Relaxed surfaces of Pt4Ni7Te (I4/mmm)

Miller indices refer to the conventional cell with roughly a = 3.8 Å, c = 48.2 Å. A slab's termination, or an adsorbate's site, needn't be the most stable one. Unless it was free, the lattice is the bulk crystal's, which may come from another functional.

A (001) slab (14 Ni, 8 Pt and 2 Te atoms, net moment 13.6 μB), relaxed in r2SCAN:
24
Lattice="3.762 0 0 0 3.762 0 0 0 35.4455" pbc="T T F"
Te 0 0 7.12
Ni 1.881 0 8.777
Ni 0 1.881 8.777
Pt 0 0 10.518
Ni 1.881 1.881 10.557
Ni 1.881 0 12.245
Ni 0 1.881 12.245
Pt 0 0 14.077
Pt 1.881 1.881 14.062
Ni 1.881 0 15.898
Ni 0 1.881 15.898
Pt 0 0 17.723
Pt 1.881 1.881 17.723
Ni 1.881 0 19.547
Ni 0 1.881 19.547
Pt 0 0 21.369
Pt 1.881 1.881 21.383
Ni 1.881 0 23.2
Ni 0 1.881 23.2
Pt 0 0 24.928
Ni 1.881 1.881 24.889
Ni 1.881 0 26.669
Ni 0 1.881 26.669
Te 0 0 28.326
